Relaxed point defects in Mg2C (Fm-3m)

Each is one defect in a periodic cell, named by the atoms that it adds and removes. Nearby atoms may have rearranged, and its site needn't be the most stable one. Unless it was free, the lattice is the bulk crystal's, which may come from another functional.

One interstitial Mn atom (C20Mg40Mn, charge +3, atomic moments summing to 3.8 μB), relaxed in r2SCAN:
61
Lattice="-2.7109 5.4218 8.1328 8.1328 5.4218 2.7109 -8.1328 5.4218 -2.7109" pbc="T T T"
Mg -6.785 6.767 -1.394
Mg -4.048 4.074 -1.312
Mg -4.08 6.777 -1.348
C -0.02 0.022 0.014
C -2.711 2.71 -0.001
C -5.401 5.398 -0.016
C -0.018 5.399 0.015
C -2.711 8.132 -0.001
Mg -6.669 6.695 1.249
Mg -1.374 4.075 1.309
Mg 1.347 4.075 1.315
Mg -4.022 6.768 1.336
Mg -1.343 6.78 1.346
Mg -4.022 9.497 1.335
Mg -1.342 9.488 1.346
Mg -4.058 4.064 1.367
Mg 4.054 4.064 1.363
Mg 1.363 6.767 1.395
Mg 4.083 6.769 1.398
Mg 1.364 9.496 1.392
C -2.727 5.444 2.69
C 2.729 5.444 2.694
Mn -8.131 8.133 2.703
C -5.513 8.132 2.712
C 0.023 8.133 2.742
C -2.727 10.821 2.691
C 0.002 2.71 2.801
Mg -1.462 4.144 3.956
Mg 1.464 4.145 3.958
Mg -1.355 6.794 4.031
Mg 6.759 6.77 4.021
Mg -1.356 9.467 4.029
Mg -1.462 12.117 3.958
Mg -4.028 6.768 4.057
Mg 1.39 6.795 4.067
Mg 4.075 6.779 4.079
Mg -4.029 9.498 4.057
Mg 1.39 9.467 4.065
Mg -4.106 12.19 4.073
Mg -9.594 9.569 4.17
Mg -6.673 9.567 4.173
C -0.001 5.226 5.421
C -2.679 8.132 5.397
C 2.678 8.133 5.445
C -5.407 10.866 5.44
C 0.001 11.038 5.42
C -2.619 13.554 5.418
Mg -4.076 6.777 6.763
Mg -1.392 6.798 6.776
Mg 1.355 6.797 6.812
Mg -4.075 9.484 6.762
Mg -1.39 9.471 6.774
Mg 1.354 9.469 6.811
Mg 4.026 9.497 6.785
Mg -4.11 12.189 6.796
Mg -1.461 12.122 6.883
Mg 1.46 12.12 6.884
C -0.002 13.554 8.045
C -0.024 8.131 8.1
C 2.726 10.821 8.151
Mg 4.023 9.494 9.505

One interstitial Mn atom (C20Mg40Mn, charge +1, atomic moments summing to 3.6 μB), relaxed in r2SCAN:
61
Lattice="-2.7109 5.4218 8.1328 8.1328 5.4218 2.7109 -8.1328 5.4218 -2.7109" pbc="T T T"
Mg -6.792 6.788 -1.412
Mg -4.089 6.79 -1.359
Mg -4.074 4.074 -1.329
C -0.023 0.026 -0.002
C -2.721 2.72 -0.011
C -5.419 5.414 -0.021
C -0.023 5.414 -0.001
C -2.721 8.142 -0.011
Mg -6.735 6.702 1.25
Mg -1.369 4.076 1.307
Mg 1.341 4.065 1.299
Mg -4.061 6.783 1.338
Mg -1.354 6.793 1.337
Mg -4.064 9.493 1.338
Mg -1.355 9.502 1.336
Mg -4.067 4.074 1.36
Mg 4.046 4.077 1.353
Mg 1.349 6.788 1.39
Mg 4.058 6.795 1.38
Mg 1.35 9.488 1.389
C -0.009 2.72 2.691
C 2.714 5.448 2.69
C -2.733 5.453 2.684
Mn -8.142 8.142 2.703
C -5.492 8.142 2.701
C -0.005 8.142 2.721
C -2.733 10.831 2.683
Mg -1.422 4.157 3.964
Mg 1.395 4.166 3.961
Mg -4.057 6.791 4.046
Mg -1.355 6.803 4.045
Mg 6.765 6.796 4.02
Mg -4.057 9.502 4.049
Mg -1.357 9.471 4.043
Mg -1.419 12.118 3.968
Mg 1.359 6.81 4.077
Mg 4.065 6.781 4.071
Mg 1.358 9.481 4.079
Mg -9.548 9.589 4.148
Mg -6.73 9.583 4.145
Mg -4.095 12.212 4.063
C -0.01 5.406 5.41
C -2.72 8.142 5.398
C 2.7 8.143 5.424
C -5.42 10.875 5.428
C -0.01 10.878 5.411
C -2.661 13.563 5.411
Mg -1.378 6.811 6.743
Mg -1.378 9.481 6.744
Mg -4.086 6.78 6.752
Mg 1.337 6.806 6.777
Mg -4.084 9.496 6.75
Mg 1.336 9.474 6.777
Mg 4.036 9.502 6.774
Mg -4.092 12.205 6.775
Mg -1.418 12.124 6.863
Mg 1.401 12.119 6.856
C -0.015 8.142 8.101
C 2.713 10.831 8.139
C -0.011 13.564 8.13
Mg 4.042 9.493 9.483

One interstitial Mn atom (C20Mg40Mn, charge +5, atomic moments summing to 2.3 μB), loosely relaxed in r2SCAN:
61
Lattice="-2.7109 5.4218 8.1328 8.1328 5.4218 2.7109 -8.1328 5.4218 -2.7109" pbc="T T T"
Mg -6.673 6.705 -1.418
Mg -4.072 4.086 -1.33
Mg -3.984 6.784 -1.313
C -2.708 2.735 0.03
C -5.414 5.435 0.025
C -0.004 5.412 0.017
C -2.65 8.165 -0.028
C -0.005 0.055 0.064
Mg -4.066 4.102 1.335
Mg -1.379 4.128 1.309
Mg 1.416 4.115 1.274
Mg -1.373 6.806 1.3
Mg 4.046 6.767 1.349
Mg -3.921 9.543 1.34
Mg -1.283 9.491 1.35
Mg 4.116 4.061 1.384
Mg -6.74 6.655 1.36
Mg -4.077 6.834 1.352
Mg 1.336 6.783 1.418
Mg 1.387 9.461 1.553
Mn -8.391 8.451 2.397
C -2.8 5.51 2.636
C 2.74 5.438 2.688
C -5.439 8.138 2.717
C -2.71 10.842 2.706
C 0.015 8.115 2.756
C -0.094 2.782 3.146
Mg 1.612 4.126 3.976
Mg -1.779 4.306 3.976
Mg 4.052 6.819 4.025
Mg -1.391 6.873 3.986
Mg -1.318 9.449 4.048
Mg -4.167 12.142 3.971
Mg -4.065 6.759 4.098
Mg 1.348 6.763 4.084
Mg 6.749 6.771 4.084
Mg -6.663 9.49 4.143
Mg -4.003 9.473 4.067
Mg -1.496 12.01 4.088
Mg 1.363 9.438 4.183
Mg -9.505 9.544 4.372
C -0.056 5.094 5.389
C -2.716 8.118 5.401
C -0.024 10.849 5.445
C -5.394 10.875 5.424
C 2.635 8.089 5.455
C -2.386 13.601 5.482
Mg -1.445 6.784 6.75
Mg -1.467 9.465 6.743
Mg 3.77 9.503 6.725
Mg -4.117 6.829 6.805
Mg -4.118 9.51 6.776
Mg -3.996 12.217 6.754
Mg 1.403 12.184 6.799
Mg 1.327 6.797 6.858
Mg 1.175 9.505 6.86
Mg -1.29 12.124 6.912
C -0.054 8.101 8.13
C 2.694 10.839 8.145
C 0.029 13.562 8.17
Mg 4.086 9.564 9.486

One interstitial Mn atom (C20Mg40Mn, charge +7), loosely relaxed in r2SCAN:
61
Lattice="-2.7109 5.4218 8.1328 8.1328 5.4218 2.7109 -8.1328 5.4218 -2.7109" pbc="T T T"
Mg -6.673 6.618 -1.368
C -0.008 0.091 0.009
C -2.725 2.818 0.023
C -5.453 5.464 0.037
C -2.65 8.137 0.002
Mg -1.58 4.501 0.976
Mg -4.027 6.748 1.242
Mg -4.235 4.052 1.293
Mg -3.813 9.471 1.33
Mg 1.268 4.047 1.356
Mg 3.99 4.176 1.4
Mg 1.344 6.712 1.356
Mg -6.638 6.815 1.518
Mg 4.061 6.869 1.453
Mg -1.357 7.044 1.532
Mg -1.136 9.683 1.492
Mg 1.528 9.362 1.555
Mn -8.677 8.763 2.131
C -2.848 5.353 2.598
C -2.682 11.002 2.648
C 2.723 5.49 2.714
C 0.119 8.147 2.713
C -5.273 8.196 2.689
Mg -2.273 3.194 3.053
C -0.041 2.845 3.184
Mg 6.73 6.839 3.856
Mg -3.903 7.007 3.924
Mg 1.392 6.918 3.982
Mg -3.931 9.687 4
Mg 1.723 4.187 4.09
Mg -1.415 5.841 4.112
Mg 4.025 6.752 4.128
Mg -1.257 11.648 4.084
Mg -4.175 12.3 4.139
Mg -1.276 8.809 4.155
Mg -6.591 9.283 4.153
Mg 1.287 9.606 4.168
Mg -9.443 9.652 4.379
C -2.219 13.706 5.296
C -5.374 10.888 5.419
C 0.081 4.969 5.453
C -2.755 8.097 5.451
C 2.678 8.152 5.481
C 0.089 10.839 5.557
Mg -4.111 6.714 6.625
Mg -4.068 9.383 6.62
Mg 3.776 9.825 6.715
Mg -6.737 12.357 6.718
Mg 1.3 6.625 6.777
Mg -1.393 9.628 6.78
Mg -6.714 9.666 6.79
Mg -1.521 7 6.893
Mg 1.257 9.333 6.889
Mg 1.464 12.056 6.901
Mg -1.195 12.257 6.856
Mg -4.117 12.076 6.978
C -2.664 10.906 8.104
C -0.084 8.118 8.18
C 2.661 10.809 8.234
C 0.081 13.591 8.193
Mg 3.985 9.518 9.609

One interstitial Mn atom (C20Mg40Mn, charge +2, atomic moments summing to 4.5 μB), relaxed in r2SCAN:
61
Lattice="-2.7109 5.4218 8.1328 8.1328 5.4218 2.7109 -8.1328 5.4218 -2.7109" pbc="T T T"
Mg -6.786 6.772 -1.395
Mg -4.083 6.777 -1.354
Mg -4.049 4.072 -1.318
C -0.02 0.024 0.014
C -2.711 2.71 -0.002
C -5.403 5.397 -0.016
C -0.018 5.397 0.014
C -2.712 8.132 -0.001
Mg -1.373 4.071 1.316
Mg 1.347 4.071 1.315
Mg -6.682 6.685 1.252
Mg -4.028 6.771 1.337
Mg -4.028 9.494 1.337
Mg -4.064 4.066 1.37
Mg 4.05 4.067 1.358
Mg -1.34 6.777 1.351
Mg 1.363 6.771 1.394
Mg 4.083 6.771 1.393
Mg -1.34 9.488 1.352
Mg 1.364 9.492 1.393
C -2.727 5.446 2.691
C 2.729 5.446 2.694
Mn -8.131 8.133 2.71
C -5.5 8.133 2.704
C 0.019 8.132 2.722
C -2.726 10.818 2.692
C -0.006 2.71 2.787
Mg -1.457 4.156 3.969
Mg 1.451 4.157 3.964
Mg 6.759 6.772 4.027
Mg -1.456 12.106 3.971
Mg -4.027 6.772 4.056
Mg -1.339 6.798 4.051
Mg 1.369 6.799 4.082
Mg 4.069 6.777 4.081
Mg -4.027 9.493 4.057
Mg -1.339 9.465 4.05
Mg 1.37 9.466 4.082
Mg -4.106 12.194 4.074
Mg -9.584 9.58 4.166
Mg -6.676 9.58 4.16
C 0 5.338 5.421
C -2.698 8.132 5.402
C 2.698 8.132 5.44
C -5.407 10.868 5.439
C 0 10.926 5.42
C -2.634 13.554 5.426
Mg -4.07 6.776 6.761
Mg -1.37 6.799 6.76
Mg 1.339 6.799 6.791
Mg -4.069 9.487 6.76
Mg -1.37 9.466 6.76
Mg 1.339 9.466 6.79
Mg 4.027 9.493 6.785
Mg -4.105 12.193 6.794
Mg -1.451 12.107 6.877
Mg 1.457 12.107 6.873
C -0.019 8.133 8.119
C 0.005 13.554 8.054
C 2.727 10.818 8.151
Mg 4.027 9.492 9.505

One interstitial Mn atom (C20Mg40Mn, charge +4, atomic moments summing to 3 μB), loosely relaxed in r2SCAN:
61
Lattice="-2.7109 5.4218 8.1328 8.1328 5.4218 2.7109 -8.1328 5.4218 -2.7109" pbc="T T T"
Mg -6.708 6.737 -1.386
Mg -4.083 4.079 -1.338
Mg -4.01 6.782 -1.302
C -2.713 2.732 0.016
C -5.42 5.43 0.019
C -0.01 5.414 0.014
C -2.668 8.157 -0.019
C -0.015 0.055 0.061
Mg -4.06 4.098 1.328
Mg -1.366 4.107 1.288
Mg 1.394 4.114 1.287
Mg -6.735 6.687 1.337
Mg -1.381 6.804 1.334
Mg 4.043 6.774 1.35
Mg -1.317 9.497 1.343
Mg 4.099 4.062 1.394
Mg -4.077 6.808 1.372
Mg 1.325 6.792 1.419
Mg -3.967 9.522 1.357
Mg 1.36 9.484 1.534
Mn -8.367 8.392 2.492
C 2.729 5.444 2.692
C -2.793 5.49 2.656
C -5.447 8.152 2.719
C -2.716 10.835 2.701
C 0.013 8.113 2.765
C -0.071 2.749 3.043
Mg -1.683 4.222 3.897
Mg 1.551 4.124 3.961
Mg -1.367 6.802 4.032
Mg 4.061 6.806 4.032
Mg -1.329 9.414 4.047
Mg -4.122 12.185 4.004
Mg -4.052 6.793 4.091
Mg 1.362 6.775 4.092
Mg 6.755 6.789 4.091
Mg -6.662 9.524 4.13
Mg -4.008 9.498 4.066
Mg -1.461 12 4.055
Mg 1.372 9.46 4.176
Mg -9.532 9.559 4.348
C -0.06 5.117 5.39
C -2.708 8.118 5.409
C -5.396 10.887 5.429
C -0.015 10.868 5.448
C 2.65 8.108 5.467
C -2.416 13.582 5.455
Mg -1.454 9.463 6.745
Mg 3.838 9.543 6.721
Mg -4.114 6.819 6.809
Mg -1.431 6.793 6.775
Mg -4.113 9.504 6.761
Mg -4.021 12.208 6.78
Mg 1.416 12.189 6.799
Mg 1.347 6.812 6.865
Mg 1.214 9.514 6.862
Mg -1.318 12.112 6.912
C -0.05 8.115 8.133
C 2.695 10.844 8.148
C 0.012 13.563 8.138
Mg 4.064 9.553 9.481

One interstitial Mn atom (C20Mg40Mn, charge +6, atomic moments summing to 1.2 μB), loosely relaxed in r2SCAN:
61
Lattice="-2.7109 5.4218 8.1328 8.1328 5.4218 2.7109 -8.1328 5.4218 -2.7109" pbc="T T T"
Mg -6.677 6.616 -1.357
C 0 0.081 0.022
C -2.707 2.816 0.047
C -5.451 5.464 0.045
C -2.636 8.136 -0.003
Mg -1.549 4.494 0.993
Mg -4.233 4.057 1.288
Mg 1.36 6.712 1.343
Mg -4.033 6.76 1.253
Mg -3.818 9.469 1.323
Mg 1.281 4.041 1.368
Mg 3.999 4.164 1.392
Mg -6.665 6.842 1.532
Mg 4.056 6.878 1.466
Mg -1.347 7.04 1.515
Mg -1.138 9.677 1.501
Mg 1.527 9.348 1.564
Mn -8.751 8.839 2.063
C -2.846 5.359 2.598
C 2.727 5.475 2.72
C 0.107 8.136 2.728
C -5.266 8.197 2.681
C -2.676 10.992 2.657
Mg -2.327 3.163 3.003
C -0.064 2.85 3.125
Mg 6.757 6.841 3.87
Mg -3.929 7.008 3.934
Mg 1.39 6.906 3.993
Mg -3.955 9.671 3.991
Mg 1.714 4.184 4.099
Mg -1.42 5.955 4.109
Mg 4.027 6.741 4.129
Mg -6.635 9.263 4.124
Mg -1.259 11.676 4.099
Mg -1.279 8.876 4.167
Mg 1.291 9.61 4.175
Mg -4.155 12.292 4.156
Mg -9.433 9.642 4.381
C -2.297 13.702 5.277
C 0.067 5.032 5.445
C -5.37 10.88 5.419
C -2.744 8.078 5.45
C 2.706 8.145 5.49
C 0.084 10.818 5.555
Mg -4.103 6.709 6.632
Mg -4.044 9.38 6.623
Mg 3.806 9.809 6.748
Mg -6.73 12.346 6.735
Mg 1.301 6.614 6.781
Mg -6.709 9.641 6.777
Mg -1.378 9.629 6.786
Mg -1.195 12.283 6.823
Mg -1.501 6.986 6.887
Mg 1.255 9.317 6.87
Mg 1.456 12.027 6.922
Mg -4.094 12.079 6.96
C -2.653 10.906 8.104
C -0.074 8.101 8.189
C 2.673 10.803 8.247
C 0.073 13.578 8.209
Mg 4.009 9.508 9.601
